Relaxed structures from a DFT study of Ru substituting for Ni at the Σ5 (310)[001] symmetric tilt grain boundary in CsCl-type NiAl

They can include metastable forms and reference structures, such as a clean host or a free molecule. Learned potentials proposed many of the starting structures, and made any amorphous part.

A periodic cell (Al84Ni83Ru), relaxed in r2SCAN with the first 24 atoms held:
168
Lattice="8.5913 0 0 0 9.056 0 0 0 26.1439" pbc="T T T"
Ni 0 1.01 0
Ni 2.864 1.01 0
Ni 5.728 1.01 0
Al 1.432 5.395 0
Al 4.296 5.395 0
Al 7.159 5.395 0
Ni 0 7.196 1.179
Ni 2.864 7.196 1.179
Ni 5.728 7.196 1.179
Al 1.432 2.71 1.275
Al 4.296 2.71 1.275
Al 7.159 2.71 1.275
Al 1.432 0.002 1.853
Al 4.296 0.002 1.853
Al 7.159 0.002 1.853
Al 1.432 0.002 24.291
Al 4.296 0.002 24.291
Al 7.159 0.002 24.291
Al 1.432 2.71 24.869
Al 4.296 2.71 24.869
Al 7.159 2.71 24.869
Ni 0 7.196 24.965
Ni 2.864 7.196 24.965
Ni 5.728 7.196 24.965
Ni 0 4.57 2.007
Ni 2.864 4.571 2.006
Ni 5.727 4.572 2.006
Al 1.433 6.34 2.912
Al 4.296 6.34 2.914
Al 7.16 6.34 2.912
Ni 0 1.767 2.967
Ni 2.864 1.767 2.967
Ni 5.727 1.767 2.967
Ni 0.001 8.172 3.737
Ni 2.865 8.173 3.737
Ni 5.729 8.172 3.737
Al 1.433 3.621 3.848
Al 4.296 3.622 3.848
Al 7.16 3.621 3.849
Al 1.433 0.889 4.735
Al 4.296 0.89 4.737
Al 7.16 0.889 4.735
Ni 0.002 5.437 4.715
Ni 2.864 5.44 4.725
Ni 5.73 5.44 4.725
Al 1.431 7.263 5.589
Al 4.297 7.265 5.588
Al 7.163 7.263 5.589
Ni 0.002 2.695 5.671
Ni 2.865 2.698 5.671
Ni 5.73 2.698 5.671
Al 1.43 4.528 6.533
Al 4.297 4.525 6.533
Al 7.165 4.528 6.533
Ni 0.002 9.054 6.531
Ni 2.862 9.053 6.531
Ni 5.733 9.053 6.531
Ni 0.002 6.358 7.4
Ni 2.863 6.354 7.392
Ni 5.732 6.354 7.392
Al 1.436 1.788 7.473
Al 4.298 1.789 7.474
Al 7.16 1.788 7.473
Ni 0.002 3.609 8.344
Ni 2.861 3.614 8.341
Ni 5.734 3.614 8.341
Al 1.43 8.162 8.333
Al 4.298 8.163 8.32
Al 7.167 8.162 8.333
Al 1.428 5.431 9.221
Al 4.298 5.424 9.216
Al 7.169 5.431 9.221
Ni 0.002 0.892 9.316
Ni 2.867 0.881 9.324
Ni 5.729 0.88 9.325
Al 4.298 2.721 10.148
Ni 0.004 7.306 10.133
Ni 2.874 7.273 10.082
Ni 5.724 7.272 10.082
Al 1.44 2.709 10.156
Al 7.157 2.709 10.156
Ni 0.003 4.457 11.063
Ni 2.861 4.49 11.072
Ni 5.737 4.491 11.072
Al 1.458 0.006 11.199
Al 7.139 0.006 11.199
Al 4.298 9.051 11.187
Al 1.445 6.339 11.794
Al 7.154 6.339 11.794
Al 4.299 6.351 11.795
Ni 0.003 1.854 11.892
Ni 2.883 1.864 11.89
Ni 5.714 1.864 11.89
Al 1.434 3.638 13.073
Al 7.165 3.638 13.073
Al 4.3 3.665 13.073
Ru 0.004 8.041 13.074
Ni 2.921 8.078 13.073
Ni 5.677 8.078 13.072
Ni 0.004 1.853 14.254
Ni 2.884 1.863 14.257
Ni 5.715 1.862 14.257
Al 1.446 6.339 14.352
Al 7.154 6.339 14.352
Al 4.3 6.35 14.352
Al 1.459 0.005 14.947
Al 7.14 0.005 14.947
Al 4.299 9.05 14.96
Ni 0.003 4.457 15.082
Ni 2.862 4.49 15.075
Ni 5.737 4.49 15.075
Al 1.441 2.708 15.99
Al 4.299 2.72 15.999
Al 7.158 2.708 15.99
Ni 0.004 7.303 16.014
Ni 2.874 7.271 16.066
Ni 5.724 7.27 16.067
Ni 0.004 0.891 16.831
Ni 2.868 0.879 16.822
Ni 5.73 0.879 16.822
Al 1.428 5.43 16.925
Al 4.299 5.423 16.93
Al 7.169 5.43 16.925
Ni 0.003 3.608 17.802
Ni 2.862 3.614 17.805
Ni 5.735 3.614 17.805
Al 1.43 8.161 17.813
Al 4.298 8.162 17.826
Al 7.167 8.161 17.813
Al 1.437 1.788 18.673
Al 4.298 1.788 18.672
Al 7.16 1.788 18.673
Ni 0.002 6.357 18.746
Ni 2.864 6.352 18.755
Ni 5.732 6.353 18.754
Al 1.43 4.527 19.612
Al 4.298 4.525 19.612
Al 7.165 4.527 19.612
Ni 0.002 9.053 19.614
Ni 2.862 9.053 19.614
Ni 5.733 9.053 19.614
Ni 0.002 2.695 20.474
Ni 2.865 2.698 20.473
Ni 5.73 2.698 20.473
Al 1.431 7.262 20.556
Al 4.297 7.265 20.557
Al 7.163 7.262 20.556
Al 1.434 0.89 21.41
Al 4.297 0.89 21.408
Al 7.16 0.89 21.41
Ni 0.001 5.436 21.43
Ni 2.864 5.44 21.419
Ni 5.73 5.44 21.419
Al 1.433 3.621 22.296
Al 4.297 3.622 22.296
Al 7.16 3.621 22.296
Ni 0.001 8.172 22.407
Ni 2.864 8.173 22.407
Ni 5.728 8.173 22.407
Ni 0 1.768 23.176
Ni 2.865 1.769 23.176
Ni 5.727 1.769 23.176
Al 1.433 6.341 23.232
Al 4.296 6.341 23.23
Al 7.159 6.341 23.232
Ni 0 4.571 24.137
Ni 2.865 4.572 24.138
Ni 5.727 4.572 24.138

A periodic cell (Al84Ni83Ru), relaxed in r2SCAN with the first 24 atoms held:
168
Lattice="8.5913 0 0 0 9.056 0 0 0 26.1439" pbc="T T T"
Ni 0 1.01 0
Ni 2.864 1.01 0
Ni 5.728 1.01 0
Al 1.432 5.395 0
Al 4.296 5.395 0
Al 7.159 5.395 0
Ni 0 7.196 1.179
Ni 2.864 7.196 1.179
Ni 5.728 7.196 1.179
Al 1.432 2.71 1.275
Al 4.296 2.71 1.275
Al 7.159 2.71 1.275
Al 1.432 0.002 1.853
Al 4.296 0.002 1.853
Al 7.159 0.002 1.853
Al 1.432 0.002 24.291
Al 4.296 0.002 24.291
Al 7.159 0.002 24.291
Al 1.432 2.71 24.869
Al 4.296 2.71 24.869
Al 7.159 2.71 24.869
Ni 0 7.196 24.965
Ni 2.864 7.196 24.965
Ni 5.728 7.196 24.965
Ni 0 4.569 2.006
Ni 2.864 4.569 2.006
Ni 5.728 4.568 2.007
Al 1.433 6.336 2.91
Al 4.296 6.336 2.911
Al 7.159 6.336 2.91
Ni 0 1.762 2.962
Ni 2.864 1.765 2.965
Ni 5.728 1.766 2.966
Ni 0.001 8.168 3.734
Ni 2.864 8.169 3.732
Ni 5.729 8.169 3.732
Al 1.432 3.615 3.848
Al 4.296 3.615 3.848
Al 7.162 3.615 3.848
Al 1.43 0.885 4.73
Al 4.296 0.883 4.73
Al 7.162 0.885 4.731
Ni 0.001 5.432 4.72
Ni 2.865 5.431 4.722
Ni 5.729 5.431 4.722
Al 1.434 7.255 5.58
Al 4.297 7.255 5.581
Al 7.159 7.255 5.58
Ni 0.001 2.691 5.68
Ni 2.865 2.685 5.671
Ni 5.73 2.685 5.671
Al 1.434 4.514 6.529
Al 4.297 4.514 6.525
Al 7.161 4.513 6.53
Ni 0.002 9.038 6.52
Ni 2.861 9.043 6.517
Ni 5.734 9.043 6.517
Ni 0.002 6.343 7.378
Ni 2.865 6.34 7.386
Ni 5.73 6.339 7.386
Al 1.429 1.769 7.477
Al 4.297 1.768 7.466
Al 7.166 1.769 7.477
Ni 0.003 3.603 8.337
Ni 2.869 3.588 8.329
Ni 5.726 3.588 8.329
Al 1.435 8.145 8.318
Al 7.162 8.145 8.318
Al 4.298 8.154 8.303
Al 1.454 5.421 9.211
Al 4.298 5.42 9.208
Al 7.143 5.421 9.211
Ni 0.003 0.831 9.334
Ni 2.87 0.865 9.324
Ni 5.726 0.866 9.323
Al 4.298 2.686 10.146
Ni 0.003 7.247 10.09
Ni 2.886 7.293 10.078
Ni 5.713 7.293 10.078
Al 1.444 2.673 10.154
Al 7.153 2.673 10.153
Ru 0.003 4.499 11.113
Ni 2.899 4.461 11.065
Ni 5.699 4.46 11.065
Al 1.439 9.041 11.203
Al 4.299 9.039 11.21
Al 7.157 9.041 11.204
Al 4.299 6.349 11.792
Al 1.474 6.38 11.8
Al 7.123 6.38 11.8
Ni 0.003 1.815 11.917
Ni 2.881 1.831 11.904
Ni 5.715 1.831 11.903
Al 1.446 3.639 13.107
Al 7.153 3.64 13.107
Al 4.3 3.653 13.096
Ni 2.861 8.045 13.078
Ni 5.737 8.046 13.079
Ni 0.004 8.092 13.091
Ni 0.004 1.85 14.272
Ni 2.865 1.86 14.264
Ni 5.735 1.859 14.264
Al 4.3 6.345 14.348
Al 1.442 6.362 14.36
Al 7.158 6.363 14.36
Al 4.299 0 14.936
Al 1.442 0.002 14.95
Al 7.157 0.002 14.95
Ni 0.004 4.511 15.111
Ni 2.856 4.494 15.091
Ni 5.744 4.495 15.09
Al 1.431 2.72 15.998
Al 4.3 2.724 15.992
Al 7.168 2.72 15.998
Ni 0.004 7.285 16.047
Ni 2.879 7.291 16.058
Ni 5.721 7.291 16.058
Ni 0.004 0.881 16.828
Ni 2.87 0.889 16.822
Ni 5.728 0.889 16.822
Al 1.438 5.44 16.939
Al 4.299 5.436 16.932
Al 7.16 5.44 16.939
Ni 0.003 3.621 17.817
Ni 2.865 3.618 17.805
Ni 5.732 3.618 17.805
Al 1.437 8.165 17.819
Al 4.299 8.171 17.825
Al 7.161 8.166 17.819
Al 1.435 1.792 18.671
Al 4.298 1.794 18.672
Al 7.162 1.792 18.671
Ni 0.002 6.36 18.758
Ni 2.869 6.361 18.761
Ni 5.728 6.361 18.761
Ni 0.002 0.001 19.612
Ni 2.865 0.003 19.616
Ni 5.73 0.004 19.616
Al 1.436 4.532 19.618
Al 4.298 4.529 19.614
Al 7.16 4.532 19.618
Ni 0.002 2.702 20.471
Ni 2.865 2.701 20.472
Ni 5.73 2.701 20.472
Al 1.434 7.269 20.56
Al 4.297 7.271 20.562
Al 7.161 7.27 20.56
Al 1.432 0.894 21.41
Al 4.297 0.894 21.41
Al 7.161 0.894 21.41
Ni 0.001 5.444 21.424
Ni 2.866 5.444 21.423
Ni 5.728 5.444 21.423
Al 1.433 3.624 22.296
Al 4.297 3.624 22.296
Al 7.161 3.624 22.296
Ni 0.001 8.176 22.409
Ni 2.865 8.177 22.41
Ni 5.728 8.177 22.41
Ni 0 1.771 23.177
Ni 2.864 1.771 23.177
Ni 5.728 1.77 23.177
Al 1.433 6.343 23.232
Al 4.296 6.342 23.233
Al 7.16 6.343 23.232
Ni 0 4.572 24.138
Ni 2.864 4.572 24.138
Ni 5.729 4.572 24.138

A periodic cell (Al84Ni83Ru), relaxed in r2SCAN with the first 24 atoms held:
168
Lattice="8.5913 0 0 0 9.056 0 0 0 26.1439" pbc="T T T"
Ni 0 1.01 0
Ni 2.864 1.01 0
Ni 5.728 1.01 0
Al 1.432 5.395 0
Al 4.296 5.395 0
Al 7.159 5.395 0
Ni 0 7.196 1.179
Ni 2.864 7.196 1.179
Ni 5.728 7.196 1.179
Al 1.432 2.71 1.275
Al 4.296 2.71 1.275
Al 7.159 2.71 1.275
Al 1.432 0.002 1.853
Al 4.296 0.002 1.853
Al 7.159 0.002 1.853
Al 1.432 0.002 24.291
Al 4.296 0.002 24.291
Al 7.159 0.002 24.291
Al 1.432 2.71 24.869
Al 4.296 2.71 24.869
Al 7.159 2.71 24.869
Ni 0 7.196 24.965
Ni 2.864 7.196 24.965
Ni 5.728 7.196 24.965
Ni 0 4.57 2.001
Ni 2.863 4.571 2.008
Ni 5.729 4.572 2.008
Al 1.43 6.34 2.915
Al 4.296 6.34 2.911
Al 7.162 6.34 2.915
Ni 0 1.77 2.965
Ni 2.864 1.77 2.962
Ni 5.728 1.77 2.963
Ni 0.001 8.175 3.734
Ni 2.864 8.173 3.733
Ni 5.729 8.173 3.733
Al 4.297 3.621 3.848
Al 1.431 3.624 3.85
Al 7.162 3.624 3.85
Al 1.435 0.893 4.728
Al 4.296 0.894 4.729
Al 7.158 0.893 4.728
Ni 0.001 5.446 4.742
Ni 2.865 5.439 4.723
Ni 5.729 5.44 4.723
Al 1.434 7.268 5.586
Al 4.297 7.267 5.579
Al 7.16 7.268 5.587
Ni 0.002 2.694 5.671
Ni 2.865 2.698 5.671
Ni 5.73 2.698 5.672
Ni 0.002 0.011 6.516
Ni 2.867 0 6.519
Ni 5.727 -0.001 6.52
Al 1.431 4.524 6.539
Al 4.297 4.521 6.529
Al 7.164 4.524 6.539
Ni 0.002 6.368 7.406
Ni 2.874 6.352 7.381
Ni 5.72 6.353 7.381
Al 1.441 1.787 7.474
Al 4.298 1.786 7.475
Al 7.154 1.787 7.474
Ni 0.002 3.579 8.346
Ni 2.871 3.613 8.345
Ni 5.724 3.615 8.345
Al 1.454 8.177 8.309
Al 4.298 8.169 8.317
Al 7.143 8.177 8.309
Al 1.453 5.415 9.22
Al 4.298 5.432 9.223
Al 7.144 5.415 9.22
Ni 0.002 0.895 9.328
Ni 2.87 0.885 9.341
Ni 5.725 0.885 9.34
Ru 0.004 7.28 10.142
Ni 2.89 7.3 10.1
Ni 5.708 7.299 10.101
Al 1.44 2.721 10.158
Al 4.298 2.705 10.151
Al 7.156 2.721 10.158
Ni 0.004 4.506 11.065
Ni 2.891 4.462 11.08
Ni 5.707 4.463 11.08
Al 4.298 0.002 11.245
Al 1.448 0.023 11.258
Al 7.149 0.022 11.257
Al 1.5 6.32 11.836
Al 4.299 6.344 11.812
Al 7.098 6.32 11.836
Ni 0.002 1.915 11.893
Ni 2.872 1.869 11.899
Ni 5.725 1.869 11.899
Ni 0.004 8.004 13.046
Al 1.441 3.657 13.089
Al 4.3 3.652 13.097
Al 7.158 3.657 13.089
Ni 2.882 8.043 13.117
Ni 5.716 8.043 13.116
Ni 0.004 1.843 14.259
Ni 2.865 1.834 14.259
Ni 5.734 1.834 14.259
Al 1.439 6.332 14.374
Al 4.3 6.329 14.367
Al 7.161 6.332 14.374
Al 1.426 9.033 14.938
Al 7.173 9.033 14.938
Al 4.3 9.04 14.963
Ni 0.004 4.471 15.084
Ni 2.872 4.465 15.101
Ni 5.727 4.465 15.101
Al 1.433 2.698 15.994
Al 4.3 2.693 15.996
Al 7.165 2.699 15.993
Ni 0.004 7.268 16.064
Ni 2.868 7.273 16.064
Ni 5.731 7.273 16.064
Ni 0.003 0.866 16.82
Ni 2.861 0.868 16.824
Ni 5.737 0.868 16.824
Al 1.434 5.418 16.94
Al 4.299 5.419 16.941
Al 7.163 5.418 16.939
Ni 0.003 3.599 17.809
Ni 2.866 3.597 17.806
Ni 5.731 3.597 17.806
Al 1.433 8.15 17.826
Al 4.299 8.153 17.826
Al 7.165 8.15 17.826
Al 1.433 1.777 18.673
Al 4.298 1.776 18.671
Al 7.164 1.777 18.673
Ni 0.003 6.342 18.772
Ni 2.865 6.348 18.763
Ni 5.731 6.347 18.763
Al 1.435 4.515 19.616
Al 4.298 4.517 19.615
Al 7.16 4.516 19.616
Ni 0.002 9.046 19.621
Ni 2.866 9.048 19.619
Ni 5.73 9.048 19.619
Ni 0.002 2.689 20.475
Ni 2.866 2.689 20.471
Ni 5.729 2.689 20.471
Al 1.435 7.26 20.564
Al 4.297 7.26 20.562
Al 7.16 7.26 20.563
Al 1.433 0.887 21.413
Al 4.296 0.886 21.412
Al 7.16 0.887 21.413
Ni 0.001 5.434 21.421
Ni 2.865 5.435 21.422
Ni 5.728 5.435 21.422
Al 1.434 3.618 22.296
Al 4.297 3.617 22.295
Al 7.16 3.618 22.296
Ni 0.001 8.172 22.41
Ni 2.865 8.171 22.411
Ni 5.728 8.171 22.411
Ni 0 1.768 23.178
Ni 2.864 1.767 23.178
Ni 5.727 1.767 23.177
Al 1.433 6.338 23.233
Al 4.296 6.338 23.233
Al 7.16 6.338 23.233
Ni 0 4.57 24.135
Ni 2.865 4.57 24.138
Ni 5.728 4.57 24.137

A periodic cell (Al84Ni83Ru), relaxed in r2SCAN with the first 24 atoms held:
168
Lattice="8.5913 0 0 0 9.056 0 0 0 26.1439" pbc="T T T"
Ni 0 1.01 0
Ni 2.864 1.01 0
Ni 5.728 1.01 0
Al 1.432 5.395 0
Al 4.296 5.395 0
Al 7.159 5.395 0
Ni 0 7.196 1.179
Ni 2.864 7.196 1.179
Ni 5.728 7.196 1.179
Al 1.432 2.71 1.275
Al 4.296 2.71 1.275
Al 7.159 2.71 1.275
Al 1.432 0.002 1.853
Al 4.296 0.002 1.853
Al 7.159 0.002 1.853
Al 1.432 0.002 24.291
Al 4.296 0.002 24.291
Al 7.159 0.002 24.291
Al 1.432 2.71 24.869
Al 4.296 2.71 24.869
Al 7.159 2.71 24.869
Ni 0 7.196 24.965
Ni 2.864 7.196 24.965
Ni 5.728 7.196 24.965
Ni 0 4.568 2.006
Ni 2.864 4.568 2.006
Ni 5.727 4.568 2.006
Al 1.432 6.334 2.911
Al 4.296 6.334 2.91
Al 7.16 6.334 2.911
Ni -0.001 1.761 2.964
Ni 2.863 1.761 2.963
Ni 5.729 1.761 2.964
Ni 0.001 8.163 3.735
Ni 2.864 8.163 3.733
Ni 5.729 8.164 3.734
Al 1.433 3.611 3.845
Al 4.296 3.611 3.847
Al 7.16 3.611 3.845
Al 1.43 0.875 4.731
Al 4.296 0.877 4.726
Al 7.162 0.875 4.731
Ni 0.002 5.424 4.723
Ni 2.865 5.425 4.722
Ni 5.729 5.425 4.722
Al 1.432 7.248 5.582
Al 4.297 7.245 5.58
Al 7.162 7.248 5.583
Ni 0.002 2.681 5.664
Ni 2.864 2.677 5.666
Ni 5.731 2.677 5.665
Al 1.436 4.501 6.528
Al 4.297 4.497 6.532
Al 7.159 4.501 6.528
Ni 0.002 9.037 6.538
Ni 2.869 9.032 6.517
Ni 5.726 9.032 6.517
Ni 0.002 6.322 7.381
Ni 2.866 6.326 7.379
Ni 5.728 6.326 7.379
Al 1.435 1.763 7.465
Al 4.297 1.766 7.46
Al 7.16 1.762 7.465
Ni 0.002 3.581 8.331
Ni 2.857 3.572 8.348
Ni 5.738 3.572 8.348
Al 1.437 8.124 8.314
Al 4.298 8.129 8.309
Al 7.16 8.124 8.314
Al 1.44 5.391 9.208
Al 4.298 5.398 9.203
Al 7.157 5.391 9.207
Ni 0.003 0.833 9.275
Ni 2.872 0.848 9.299
Ni 5.723 0.848 9.299
Al 4.298 2.682 10.141
Ni 0.004 7.207 10.076
Ni 2.87 7.251 10.078
Ni 5.728 7.252 10.078
Al 1.433 2.668 10.166
Al 7.165 2.668 10.165
Ni 0.002 4.461 11.059
Ni 2.878 4.46 11.052
Ni 5.72 4.46 11.053
Al 1.448 9 11.171
Al 4.298 9.011 11.18
Al 7.149 9 11.171
Al 1.444 6.315 11.791
Al 4.299 6.323 11.789
Al 7.154 6.315 11.791
Ni 2.908 1.817 11.899
Ni 5.689 1.816 11.899
Ru 0.003 1.792 11.995
Ni 0.005 8.009 13.034
Al 1.454 3.68 13.085
Al 4.3 3.656 13.078
Al 7.146 3.68 13.086
Ni 2.875 8.041 13.059
Ni 5.725 8.041 13.059
Ni 2.855 1.897 14.266
Ni 5.745 1.897 14.266
Al 1.425 6.362 14.343
Al 4.301 6.365 14.34
Al 7.176 6.362 14.343
Ni 0.004 1.928 14.385
Al 1.424 0.024 14.899
Al 4.3 0.028 14.902
Al 7.176 0.024 14.899
Ni 0.004 4.506 15.12
Ni 2.865 4.518 15.09
Ni 5.735 4.518 15.09
Al 4.3 2.74 15.993
Al 1.462 2.75 16.039
Al 7.138 2.751 16.039
Ni 0.004 7.318 16.043
Ni 2.864 7.312 16.025
Ni 5.736 7.312 16.025
Ni 0.004 0.906 16.837
Ni 2.872 0.891 16.805
Ni 5.727 0.891 16.805
Al 1.438 5.465 16.933
Al 4.299 5.465 16.926
Al 7.16 5.465 16.933
Ni 0.003 3.644 17.821
Ni 2.88 3.649 17.822
Ni 5.717 3.649 17.822
Al 1.439 8.182 17.809
Al 4.299 8.179 17.805
Al 7.159 8.182 17.81
Al 1.442 1.808 18.672
Al 4.298 1.803 18.663
Al 7.155 1.808 18.672
Ni 0.003 6.376 18.753
Ni 2.869 6.379 18.757
Ni 5.728 6.379 18.757
Ni 0.002 0.019 19.596
Ni 2.869 0.012 19.607
Ni 5.727 0.012 19.607
Al 1.436 4.549 19.62
Al 7.16 4.549 19.62
Al 4.298 4.551 19.625
Ni 0.002 2.715 20.47
Ni 2.869 2.712 20.471
Ni 5.726 2.712 20.471
Al 1.432 7.283 20.556
Al 4.297 7.282 20.56
Al 7.162 7.283 20.556
Al 1.432 0.902 21.404
Al 4.297 0.901 21.407
Al 7.161 0.902 21.404
Ni 0.001 5.455 21.423
Ni 2.864 5.456 21.428
Ni 5.73 5.456 21.428
Al 1.433 3.63 22.296
Al 4.297 3.631 22.297
Al 7.161 3.63 22.296
Ni 0.001 8.183 22.408
Ni 2.864 8.182 22.409
Ni 5.729 8.182 22.409
Ni 0 1.773 23.175
Ni 2.864 1.774 23.175
Ni 5.728 1.774 23.174
Al 1.431 6.347 23.233
Al 4.296 6.348 23.233
Al 7.161 6.347 23.233
Ni 0 4.574 24.139
Ni 2.864 4.575 24.139
Ni 5.728 4.575 24.139

A slab (Al84Ni83Ru, net moment 1.6 μB), relaxed in r2SCAN with the first 24 atoms held:
168
Lattice="8.5913 0 0 0 9.056 0 0 0 38.56" pbc="T T F"
Al 1.433 8.987 15.665
Al 4.297 8.987 15.665
Al 7.16 8.987 15.665
Al 1.433 2.622 16.239
Al 4.297 2.622 16.239
Al 7.16 2.622 16.239
Ni 0.001 7.125 16.329
Ni 2.865 7.125 16.329
Ni 5.728 7.125 16.329
Ni 0.001 0.925 17.533
Ni 2.865 0.925 17.533
Ni 5.728 0.925 17.533
Al 1.433 5.325 17.505
Al 4.297 5.325 17.505
Al 7.16 5.325 17.505
Ni 0.001 7.131 18.692
Ni 2.865 7.131 18.692
Ni 5.728 7.131 18.692
Al 1.433 2.632 18.786
Al 4.297 2.632 18.786
Al 7.16 2.632 18.786
Al 1.433 8.985 19.389
Al 4.297 8.985 19.389
Al 7.16 8.985 19.389
Al 1.513 8.794 6.468
Al 4.298 8.832 6.45
Al 7.083 8.794 6.468
Ni 2.875 4.611 6.616
Ni 5.72 4.611 6.616
Ni 0.002 4.653 6.606
Al 1.448 2.784 7.218
Al 4.298 2.758 7.212
Al 7.147 2.784 7.217
Ni 0.002 7.143 7.369
Ni 2.9 7.109 7.37
Ni 5.696 7.11 7.37
Ru 0.002 0.888 8.055
Ni 2.91 0.902 8.127
Ni 5.685 0.901 8.127
Al 1.439 5.385 8.323
Al 4.298 5.366 8.348
Al 7.156 5.385 8.323
Al 1.456 8.073 9.142
Al 7.14 8.073 9.143
Ni 0.001 3.526 9.195
Ni 2.877 3.523 9.213
Ni 5.719 3.522 9.213
Al 4.298 8.083 9.156
Al 1.448 1.711 10.017
Al 4.298 1.702 10.034
Al 7.148 1.71 10.017
Ni 0.002 6.265 10.124
Ni 2.865 6.291 10.146
Ni 5.73 6.292 10.147
Ni 0.003 8.98 10.92
Al 1.436 4.444 10.985
Al 4.298 4.445 10.996
Al 7.16 4.444 10.986
Ni 2.869 8.955 10.999
Ni 5.726 8.955 10.999
Ni 0.003 2.614 11.85
Ni 2.86 2.603 11.846
Ni 5.735 2.602 11.845
Al 1.42 7.188 11.926
Al 4.297 7.181 11.936
Al 7.175 7.189 11.926
Al 1.421 0.802 12.764
Al 4.297 0.809 12.779
Al 7.174 0.803 12.763
Ni 0.002 5.358 12.796
Ni 2.861 5.362 12.795
Ni 5.734 5.362 12.795
Al 1.434 3.543 13.665
Al 4.298 3.544 13.663
Al 7.161 3.543 13.665
Ni 0.001 8.098 13.788
Ni 2.861 8.099 13.772
Ni 5.735 8.1 13.772
Ni 0.001 1.691 14.534
Ni 2.861 1.693 14.527
Ni 5.734 1.693 14.527
Al 1.432 6.261 14.603
Al 4.297 6.262 14.603
Al 7.162 6.261 14.603
Ni 0.001 4.486 15.505
Ni 2.865 4.488 15.506
Ni 5.729 4.488 15.505
Ni 0.001 4.506 19.498
Ni 2.866 4.506 19.5
Ni 5.728 4.506 19.5
Al 1.433 6.27 20.427
Al 4.297 6.27 20.427
Al 7.161 6.271 20.427
Ni 0.001 1.699 20.488
Ni 2.865 1.698 20.487
Ni 5.728 1.698 20.488
Al 1.433 3.563 21.345
Al 4.297 3.563 21.346
Al 7.161 3.563 21.345
Ni 0.001 8.091 21.276
Ni 2.865 8.091 21.275
Ni 5.729 8.091 21.275
Ni 0.002 5.371 22.235
Ni 2.866 5.371 22.235
Ni 5.729 5.371 22.235
Al 1.434 0.814 22.254
Al 4.297 0.814 22.254
Al 7.161 0.814 22.254
Ni 0.002 2.645 23.149
Ni 2.866 2.644 23.149
Ni 5.73 2.644 23.149
Al 1.434 7.18 23.131
Al 4.298 7.18 23.131
Al 7.162 7.18 23.131
Al 1.434 4.463 24.048
Al 4.298 4.463 24.048
Al 7.162 4.463 24.048
Ni 0.003 8.975 24.059
Ni 2.866 8.975 24.059
Ni 5.73 8.975 24.059
Al 1.435 1.742 24.945
Al 4.298 1.743 24.945
Al 7.162 1.742 24.945
Ni 0.003 6.264 24.962
Ni 2.866 6.265 24.961
Ni 5.73 6.265 24.961
Ni 0.003 3.556 25.85
Ni 2.867 3.556 25.851
Ni 5.731 3.556 25.851
Al 1.435 8.072 25.861
Al 4.299 8.072 25.861
Al 7.163 8.072 25.861
Ni 0.003 0.859 26.746
Ni 2.867 0.859 26.746
Ni 5.731 0.859 26.746
Al 1.435 5.347 26.796
Al 4.299 5.347 26.795
Al 7.163 5.347 26.796
Al 1.435 2.677 27.666
Al 4.299 2.677 27.666
Al 7.163 2.677 27.666
Ni 0.004 7.142 27.661
Ni 2.867 7.142 27.661
Ni 5.731 7.142 27.661
Al 1.435 8.982 28.519
Al 4.299 8.982 28.52
Al 7.163 8.982 28.519
Ni 0.004 4.466 28.676
Ni 2.868 4.466 28.675
Ni 5.731 4.466 28.675
Ni 0.004 1.723 29.398
Ni 2.867 1.723 29.398
Ni 5.731 1.723 29.398
Al 1.436 6.288 29.569
Al 4.299 6.288 29.569
Al 7.163 6.288 29.569
Ni 0.004 8.128 30.229
Ni 2.867 8.128 30.229
Ni 5.731 8.128 30.229
Al 1.436 3.506 30.441
Al 4.299 3.506 30.441
Al 7.163 3.506 30.441
Al 1.436 0.706 31.291
Al 4.3 0.706 31.291
Al 7.163 0.706 31.291
Ni 0.004 2.456 32.028
Ni 2.868 2.456 32.028
Ni 5.731 2.456 32.028
